Relaxed structures from a DFT study of the step SiH3Cl(g) → SiH2Cl* + H* (at the two atoms of one dimer (bare Si and bare Si)) on clean Si(001)-2×1

They can include metastable forms, forms that only their symmetry keeps from distorting, and reference structures, such as a clean host or a free molecule. Many lattices were held, and may come from another functional. Learned potentials proposed many of the starting structures, and made any amorphous part.

A slab (1 Cl, 35 H and 113 Si atoms), relaxed in r2SCAN+rVV10 with the first 64 atoms held:
149
Lattice="15.3748 0 0 0 15.3748 0 0 0 22" pbc="T T F"
H 1.922 0.789 4.75
H 5.766 0.789 4.75
H 9.609 0.789 4.75
H 13.453 0.789 4.75
H 1.922 3.055 4.75
H 5.766 3.055 4.75
H 9.609 3.055 4.75
H 13.453 3.055 4.75
H 1.922 4.633 4.75
H 5.766 4.633 4.75
H 9.609 4.633 4.75
H 13.453 4.633 4.75
H 1.922 6.899 4.75
H 5.766 6.899 4.75
H 9.609 6.899 4.75
H 13.453 6.899 4.75
H 1.922 8.476 4.75
H 5.766 8.476 4.75
H 9.609 8.476 4.75
H 13.453 8.476 4.75
H 1.922 10.742 4.75
H 5.766 10.742 4.75
H 9.609 10.742 4.75
H 13.453 10.742 4.75
H 1.922 12.32 4.75
H 5.766 12.32 4.75
H 9.609 12.32 4.75
H 13.453 12.32 4.75
H 1.922 14.586 4.75
H 5.766 14.586 4.75
H 9.609 14.586 4.75
H 13.453 14.586 4.75
Si 1.922 1.922 5.718
Si 5.766 1.922 5.718
Si 9.609 1.922 5.718
Si 13.453 1.922 5.718
Si 1.922 5.766 5.718
Si 5.766 5.766 5.718
Si 9.609 5.766 5.718
Si 13.453 5.766 5.718
Si 1.922 9.609 5.718
Si 5.766 9.609 5.718
Si 9.609 9.609 5.718
Si 13.453 9.609 5.718
Si 1.922 13.453 5.718
Si 5.766 13.453 5.718
Si 9.609 13.453 5.718
Si 13.453 13.453 5.718
Si 0 1.922 7.077
Si 3.844 1.922 7.077
Si 7.687 1.922 7.077
Si 11.531 1.922 7.077
Si 0 5.766 7.077
Si 3.844 5.766 7.077
Si 7.687 5.766 7.077
Si 11.531 5.766 7.077
Si 0 9.609 7.077
Si 3.844 9.609 7.077
Si 7.687 9.609 7.077
Si 11.531 9.609 7.077
Si 0 13.453 7.077
Si 3.844 13.453 7.077
Si 7.687 13.453 7.077
Si 11.531 13.453 7.077
Si 3.86 -0.001 8.438
Si 7.624 -0.001 8.432
Si 11.543 -0.001 8.438
Si 15.31 0 8.432
Si 3.903 3.842 8.428
Si 7.672 3.843 8.435
Si 11.587 3.845 8.437
Si 15.352 3.844 8.436
Si 3.859 7.687 8.432
Si 7.631 7.687 8.427
Si 11.561 7.686 8.426
Si 15.313 7.687 8.432
Si 3.903 11.534 8.427
Si 7.674 11.533 8.434
Si 11.593 11.533 8.433
Si 15.356 11.531 8.436
Si 1.889 -0.001 9.69
Si 1.949 3.843 9.686
Si 9.632 3.847 9.705
Si 1.892 7.688 9.69
Si 9.593 7.684 9.67
Si 1.952 11.532 9.687
Si 9.639 11.534 9.695
Si 9.573 15.371 9.697
Si 13.424 -0.001 9.891
Si 5.79 3.836 9.881
Si 13.475 3.847 9.895
Si 5.742 7.687 9.878
Si 13.431 7.688 9.893
Si 5.79 11.541 9.877
Si 13.479 11.529 9.894
Si 5.74 15.373 9.894
Si 1.921 1.923 11.013
Si 9.608 1.918 11.023
Si 1.92 5.764 11.013
Si 9.643 5.779 11.007
Si 1.925 9.611 11.014
Si 9.66 9.601 10.983
Si 1.922 13.452 11.016
Si 9.608 13.451 11.033
Si 5.767 1.922 11.301
Si 13.453 1.92 11.299
Si 5.75 5.762 11.277
Si 13.443 5.767 11.305
Si 5.751 9.617 11.27
Si 13.447 9.61 11.303
Si 5.77 13.45 11.305
Si 13.452 13.453 11.3
Si 7.809 9.582 12.449
Si 0.107 1.816 12.55
Si 3.737 2.03 12.547
Si 3.735 5.655 12.547
Si 7.79 5.8 12.497
Si 0.104 5.87 12.546
Si 0.107 9.504 12.545
Si 3.741 9.722 12.55
Si 11.41 9.672 12.542
Si 3.739 13.343 12.55
Si 7.792 1.802 12.562
Si 11.426 2.014 12.554
Si 11.406 5.718 12.551
Si 11.43 13.346 12.563
Si 0.107 13.556 12.551
Si 7.792 13.557 12.575
Si 2.857 -0.001 13.28
Si 0.992 3.845 13.286
Si 8.718 3.809 13.285
Si 2.862 7.689 13.279
Si 0.994 11.529 13.286
Si 8.718 11.549 13.311
Si 10.538 15.366 13.3
Si 8.463 7.705 13.714
Si 10.868 7.7 13.724
Si 0.634 -0.001 14.002
Si 3.22 3.843 14.01
Si 10.93 3.858 13.97
Si 0.638 7.688 13.997
Si 3.221 11.532 14.013
Si 10.945 11.509 13.996
Si 8.311 15.372 14.024
H 11.348 7.703 15.137
H 5.904 7.725 15.577
Si 7.359 7.967 15.752
Cl 7.581 9.944 16.329
H 7.874 7.122 16.853

A slab (1 Cl, 35 H and 113 Si atoms), relaxed in rev-vdW-DF2 with the first 64 atoms held:
149
Lattice="15.3748 0 0 0 15.3748 0 0 0 22" pbc="T T F"
H 1.922 0.789 4.75
H 5.766 0.789 4.75
H 9.609 0.789 4.75
H 13.453 0.789 4.75
H 1.922 3.055 4.75
H 5.766 3.055 4.75
H 9.609 3.055 4.75
H 13.453 3.055 4.75
H 1.922 4.633 4.75
H 5.766 4.633 4.75
H 9.609 4.633 4.75
H 13.453 4.633 4.75
H 1.922 6.899 4.75
H 5.766 6.899 4.75
H 9.609 6.899 4.75
H 13.453 6.899 4.75
H 1.922 8.476 4.75
H 5.766 8.476 4.75
H 9.609 8.476 4.75
H 13.453 8.476 4.75
H 1.922 10.742 4.75
H 5.766 10.742 4.75
H 9.609 10.742 4.75
H 13.453 10.742 4.75
H 1.922 12.32 4.75
H 5.766 12.32 4.75
H 9.609 12.32 4.75
H 13.453 12.32 4.75
H 1.922 14.586 4.75
H 5.766 14.586 4.75
H 9.609 14.586 4.75
H 13.453 14.586 4.75
Si 1.922 1.922 5.718
Si 5.766 1.922 5.718
Si 9.609 1.922 5.718
Si 13.453 1.922 5.718
Si 1.922 5.766 5.718
Si 5.766 5.766 5.718
Si 9.609 5.766 5.718
Si 13.453 5.766 5.718
Si 1.922 9.609 5.718
Si 5.766 9.609 5.718
Si 9.609 9.609 5.718
Si 13.453 9.609 5.718
Si 1.922 13.453 5.718
Si 5.766 13.453 5.718
Si 9.609 13.453 5.718
Si 13.453 13.453 5.718
Si 0 1.922 7.077
Si 3.844 1.922 7.077
Si 7.687 1.922 7.077
Si 11.531 1.922 7.077
Si 0 5.766 7.077
Si 3.844 5.766 7.077
Si 7.687 5.766 7.077
Si 11.531 5.766 7.077
Si 0 9.609 7.077
Si 3.844 9.609 7.077
Si 7.687 9.609 7.077
Si 11.531 9.609 7.077
Si 0 13.453 7.077
Si 3.844 13.453 7.077
Si 7.687 13.453 7.077
Si 11.531 13.453 7.077
Si 3.86 -0.001 8.45
Si 7.624 -0.001 8.446
Si 15.31 0 8.444
Si 3.902 3.842 8.441
Si 7.673 3.843 8.446
Si 11.588 3.844 8.449
Si 15.353 3.844 8.447
Si 3.857 7.687 8.444
Si 7.631 7.687 8.439
Si 11.563 7.685 8.437
Si 15.313 7.687 8.444
Si 3.903 11.534 8.44
Si 7.675 11.533 8.445
Si 11.594 11.533 8.445
Si 15.357 11.531 8.447
Si 11.541 -0.001 8.451
Si 1.89 -0.001 9.715
Si 1.948 3.843 9.712
Si 9.632 3.845 9.728
Si 1.893 7.688 9.717
Si 9.595 7.683 9.691
Si 1.951 11.531 9.713
Si 9.639 11.536 9.718
Si 9.573 15.368 9.725
Si 5.792 3.834 9.9
Si 13.477 3.847 9.913
Si 5.74 7.686 9.895
Si 13.431 7.688 9.913
Si 5.791 11.542 9.896
Si 13.481 11.529 9.912
Si 5.739 15.372 9.915
Si 13.422 15.373 9.91
Si 1.922 1.923 11.049
Si 9.646 5.778 11.04
Si 9.665 9.601 11.013
Si 9.609 1.918 11.061
Si 1.921 5.763 11.051
Si 1.926 9.611 11.053
Si 9.609 13.448 11.074
Si 1.924 13.452 11.053
Si 5.768 1.921 11.331
Si 13.455 1.92 11.324
Si 5.747 5.761 11.302
Si 13.444 5.766 11.332
Si 5.748 9.616 11.293
Si 13.448 9.61 11.331
Si 5.771 13.45 11.334
Si 13.453 13.452 11.326
Si 7.785 5.795 12.533
Si 7.807 9.583 12.479
Si 0.103 1.806 12.593
Si 7.789 1.79 12.609
Si 3.742 2.038 12.592
Si 11.434 2.024 12.597
Si 3.74 5.646 12.592
Si 11.412 5.708 12.592
Si 0.099 5.88 12.591
Si 0.102 9.496 12.591
Si 3.748 9.731 12.596
Si 11.415 9.682 12.584
Si 3.745 13.336 12.596
Si 11.438 13.334 12.609
Si 0.102 13.564 12.594
Si 7.788 13.564 12.625
Si 2.853 -0.001 13.328
Si 0.993 3.844 13.331
Si 8.728 3.804 13.334
Si 2.862 7.69 13.327
Si 0.997 11.529 13.332
Si 10.542 15.366 13.344
Si 8.723 11.548 13.368
Si 8.465 7.705 13.751
Si 10.879 7.699 13.766
Si 3.237 3.842 14.098
Si 10.957 3.861 14.061
Si 0.621 7.688 14.087
Si 3.241 11.533 14.104
Si 10.971 11.505 14.09
Si 0.613 15.373 14.091
Si 8.299 15.37 14.114
H 11.358 7.702 15.194
H 5.865 7.717 15.6
Si 7.329 7.984 15.781
Cl 7.512 10 16.313
H 7.851 7.176 16.924

A slab (1 Cl, 35 H and 113 Si atoms), relaxed in PBEsol with the first 64 atoms held:
149
Lattice="15.3748 0 0 0 15.3748 0 0 0 22" pbc="T T F"
H 1.922 0.789 4.75
H 5.766 0.789 4.75
H 9.609 0.789 4.75
H 13.453 0.789 4.75
H 1.922 3.055 4.75
H 5.766 3.055 4.75
H 9.609 3.055 4.75
H 13.453 3.055 4.75
H 1.922 4.633 4.75
H 5.766 4.633 4.75
H 9.609 4.633 4.75
H 13.453 4.633 4.75
H 1.922 6.899 4.75
H 5.766 6.899 4.75
H 9.609 6.899 4.75
H 13.453 6.899 4.75
H 1.922 8.476 4.75
H 5.766 8.476 4.75
H 9.609 8.476 4.75
H 13.453 8.476 4.75
H 1.922 10.742 4.75
H 5.766 10.742 4.75
H 9.609 10.742 4.75
H 13.453 10.742 4.75
H 1.922 12.32 4.75
H 5.766 12.32 4.75
H 9.609 12.32 4.75
H 13.453 12.32 4.75
H 1.922 14.586 4.75
H 5.766 14.586 4.75
H 9.609 14.586 4.75
H 13.453 14.586 4.75
Si 1.922 1.922 5.718
Si 5.766 1.922 5.718
Si 9.609 1.922 5.718
Si 13.453 1.922 5.718
Si 1.922 5.766 5.718
Si 5.766 5.766 5.718
Si 9.609 5.766 5.718
Si 13.453 5.766 5.718
Si 1.922 9.609 5.718
Si 5.766 9.609 5.718
Si 9.609 9.609 5.718
Si 13.453 9.609 5.718
Si 1.922 13.453 5.718
Si 5.766 13.453 5.718
Si 9.609 13.453 5.718
Si 13.453 13.453 5.718
Si 0 1.922 7.077
Si 3.844 1.922 7.077
Si 7.687 1.922 7.077
Si 11.531 1.922 7.077
Si 0 5.766 7.077
Si 3.844 5.766 7.077
Si 7.687 5.766 7.077
Si 11.531 5.766 7.077
Si 0 9.609 7.077
Si 3.844 9.609 7.077
Si 7.687 9.609 7.077
Si 11.531 9.609 7.077
Si 0 13.453 7.077
Si 3.844 13.453 7.077
Si 7.687 13.453 7.077
Si 11.531 13.453 7.077
Si 3.86 -0.001 8.436
Si 7.617 -0.001 8.433
Si 15.303 0 8.431
Si 3.908 3.842 8.429
Si 7.672 3.843 8.433
Si 11.59 3.845 8.438
Si 15.353 3.844 8.433
Si 3.857 7.687 8.432
Si 7.626 7.687 8.428
Si 11.561 7.685 8.424
Si 15.306 7.687 8.432
Si 3.909 11.534 8.427
Si 7.675 11.533 8.432
Si 11.598 11.533 8.433
Si 15.357 11.531 8.433
Si 11.539 15.373 8.437
Si 1.887 -0.001 9.688
Si 1.95 3.842 9.686
Si 9.632 3.847 9.705
Si 1.889 7.687 9.69
Si 9.593 7.684 9.669
Si 1.954 11.531 9.687
Si 9.641 11.536 9.693
Si 9.568 15.368 9.699
Si 5.795 3.835 9.88
Si 13.48 3.846 9.892
Si 5.737 7.686 9.878
Si 13.426 7.687 9.892
Si 5.795 11.542 9.876
Si 13.484 11.529 9.891
Si 5.734 15.371 9.895
Si 13.417 15.373 9.888
Si 1.921 1.922 11.016
Si 9.607 1.918 11.026
Si 1.919 5.763 11.016
Si 9.639 5.778 11.011
Si 1.924 9.611 11.017
Si 9.661 9.603 10.983
Si 9.609 13.449 11.041
Si 1.923 13.452 11.018
Si 5.767 1.921 11.297
Si 13.454 1.919 11.29
Si 5.745 5.76 11.273
Si 13.442 5.765 11.298
Si 5.746 9.617 11.263
Si 13.445 9.611 11.296
Si 5.773 13.449 11.303
Si 13.452 13.453 11.292
Si 7.804 9.582 12.441
Si 0.103 1.795 12.545
Si 3.739 2.047 12.545
Si 11.431 2.03 12.548
Si 3.735 5.636 12.547
Si 11.409 5.694 12.546
Si 7.782 5.797 12.497
Si 0.098 5.887 12.542
Si 0.101 9.486 12.54
Si 3.742 9.742 12.549
Si 11.413 9.688 12.538
Si 3.742 13.327 12.547
Si 0.103 13.574 12.545
Si 7.789 1.779 12.562
Si 11.437 13.322 12.563
Si 7.791 13.571 12.58
Si 2.843 -0.001 13.232
Si 0.998 3.843 13.234
Si 8.741 3.796 13.235
Si 2.851 7.69 13.228
Si 1.002 11.529 13.234
Si 10.535 15.362 13.248
Si 8.735 11.552 13.285
Si 8.484 7.705 13.697
Si 10.883 7.695 13.696
Si 3.209 3.841 14.033
Si 10.938 3.854 14.001
Si 0.641 7.687 14.017
Si 3.213 11.535 14.037
Si 10.956 11.505 14.028
Si 0.634 15.372 14.026
Si 8.323 15.37 14.05
H 11.347 7.7 15.13
H 5.971 7.788 15.666
Si 7.447 8.036 15.764
Cl 7.691 10.044 16.246
H 8.017 7.242 16.898
